Relaxed structures: Fm-3m TaN(100) on Pm-3m LuMg(110)

6 cells of TaN(100) on 3 of LuMg(110), with [011] along [1-11]; the film is strained by +3.5% and −2.4% in the plane and +0.1% along its normal. The learned potential PET-MAD placed the film on the substrate, for up to three pairs of terminations. DFT then relaxed up to 6 Å on each side of the interface, with the rest of the substrate held and the rest of the film rigid, and the same atoms of each slab alone.

The interface (15 Lu, 15 Mg, 36 N and 36 Ta atoms), relaxed in r2SCAN+rVV10:
102
Lattice="3.7097 5.2462 0 -7.4193 5.2462 0 0 0 38.4" pbc="T T F"
Mg -1.853 2.622 7.157
Mg -5.563 7.869 7.157
Mg -1.853 7.869 7.157
Lu -7.416 5.245 7.376
Lu -3.707 5.245 7.376
Lu 0.003 5.245 7.376
Lu -3.711 2.623 9.764
Lu -0.001 2.623 9.764
Lu -3.711 7.87 9.764
Mg -5.563 5.245 9.89
Mg -1.854 5.245 9.89
Mg 1.856 5.245 9.89
Lu 0 0 12.419
Mg -1.855 2.623 12.419
Mg 1.855 2.623 12.419
Lu -3.71 5.246 12.419
Lu 0 5.246 12.419
Mg -1.855 7.869 12.419
Mg -1.872 5.194 14.933
Lu -0.017 7.808 14.945
Lu -0.052 2.475 15.072
Mg 1.701 5.169 15.098
Mg -5.383 5.283 15.126
Lu -3.649 7.994 15.05
Lu 3.683 5.246 17.614
Mg -2.243 2.19 17.729
Lu -0.324 4.733 17.72
Lu -3.28 5.849 17.724
Mg -1.426 8.417 17.703
Mg -5.554 7.866 17.834
N 0.051 0.126 19.889
N -4.869 3.477 19.909
N -0.452 4.556 19.988
N -3.157 6.091 19.972
N 1.215 6.924 19.985
Ta -0.365 2.347 20.091
Ta -2.59 3.887 20.123
Ta 1.737 4.731 20.104
Ta -5.29 5.491 20.097
Ta -0.999 6.668 20.123
N -5.555 7.745 20.061
Ta -3.415 8.355 20.081
Ta -0.485 4.218 22.145
Ta -3.085 6.133 22.129
Ta -3.622 10.375 22.098
Ta 1.744 2.646 22.195
Ta 1.113 7.04 22.162
Ta -1.165 8.655 22.163
N -0.371 2.003 22.304
N -2.709 4.011 22.329
N 1.615 4.891 22.317
N -5.196 5.686 22.312
N -0.946 6.405 22.338
N -3.403 8.241 22.324
N -4.872 3.522 24.345
N -0.524 4.39 24.343
N -7.329 5.272 24.312
N -3.026 6.173 24.344
N -2.422 1.808 24.354
N -5.502 7.901 24.368
Ta -0.252 2.195 24.556
Ta -2.689 4.009 24.584
Ta 1.64 4.877 24.583
Ta -5.171 5.719 24.59
Ta -0.866 6.574 24.572
Ta -3.327 8.354 24.591
Ta -0.791 4.056 26.558
Ta -3.264 5.805 26.558
Ta 1.064 6.679 26.558
Ta -5.737 7.553 26.558
Ta -1.409 8.428 26.558
Ta -3.882 10.177 26.558
N -0.488 1.863 26.74
N -2.961 3.611 26.74
N 1.367 4.486 26.74
N -5.434 5.36 26.74
N -1.107 6.234 26.74
N -3.58 7.983 26.74
N -0.734 4.134 28.754
N -3.207 5.883 28.754
N 1.121 6.758 28.754
N -5.681 7.632 28.754
N -1.353 8.506 28.754
N -3.826 10.255 28.754
Ta -0.43 1.939 28.989
Ta -2.903 3.688 28.989
Ta 1.425 4.562 28.989
Ta -5.376 5.436 28.989
Ta -1.048 6.311 28.989
Ta -3.521 8.059 28.989
Ta -0.834 3.997 30.912
Ta -3.307 5.745 30.912
Ta 1.021 6.62 30.912
Ta -5.78 7.494 30.912
Ta -1.452 8.368 30.912
Ta -3.926 10.117 30.912
N -0.523 1.813 31.261
N -2.996 3.561 31.261
N 1.332 4.436 31.261
N -5.469 5.31 31.261
N -1.141 6.185 31.261
N -3.614 7.933 31.261

The strained slab of Fm-3m TaN(100) alone (36 N and 36 Ta atoms), relaxed in r2SCAN+rVV10:
72
Lattice="3.7097 5.2462 0 -7.4193 5.2462 0 0 0 25.6" pbc="T T F"
N 0.078 0.179 7.125
N -2.353 1.895 7.12
N -4.816 3.708 7.059
N -0.531 4.569 7.098
N -2.972 6.31 7.138
N -5.43 8.035 7.096
Ta -0.219 2.339 7.485
Ta -2.653 4.104 7.477
Ta 1.611 4.928 7.468
Ta -5.156 5.88 7.478
Ta -0.806 6.778 7.485
Ta -3.255 8.511 7.486
Ta -2.536 1.905 9.413
Ta 1.804 2.784 9.426
Ta -4.911 3.567 9.436
Ta -0.469 4.392 9.425
Ta -7.28 5.253 9.412
Ta -3.078 6.173 9.398
N -0.341 2.164 9.59
N -2.703 4.053 9.61
N 1.667 5.007 9.584
N -5.2 5.808 9.612
N -0.941 6.572 9.605
N -3.403 8.318 9.608
N -2.394 1.927 11.603
N 1.939 2.795 11.608
N -4.85 3.655 11.612
N -0.506 4.522 11.609
N -7.301 5.396 11.603
N -2.99 6.29 11.599
Ta -0.222 2.33 11.842
Ta -2.67 4.123 11.867
Ta 1.665 5.002 11.861
Ta -5.139 5.867 11.867
Ta -0.827 6.715 11.857
Ta -3.305 8.47 11.858
Ta 1.697 2.427 13.828
Ta -0.776 4.175 13.828
Ta 3.552 5.05 13.828
Ta -3.249 5.924 13.828
Ta 1.079 6.798 13.828
Ta -1.395 8.547 13.828
N -0.474 1.982 14.01
N -2.947 3.731 14.01
N 1.381 4.605 14.01
N -5.42 5.479 14.01
N -1.092 6.354 14.01
N -3.565 8.103 14.01
N 1.754 2.505 16.024
N -0.72 4.254 16.024
N 3.608 5.128 16.024
N -3.193 6.003 16.024
N 1.135 6.877 16.024
N -1.338 8.626 16.024
Ta -0.415 2.058 16.259
Ta -2.888 3.807 16.259
Ta 1.44 4.681 16.259
Ta -5.361 5.556 16.259
Ta -1.034 6.43 16.259
Ta -3.507 8.179 16.259
Ta 1.654 2.367 18.182
Ta -0.82 4.116 18.182
Ta 3.509 4.99 18.182
Ta -3.293 5.865 18.182
Ta 1.035 6.739 18.182
Ta -1.438 8.488 18.182
N -0.508 1.932 18.532
N -2.981 3.681 18.532
N 1.347 4.555 18.532
N -5.455 5.43 18.532
N -1.126 6.304 18.532
N -3.6 8.053 18.532
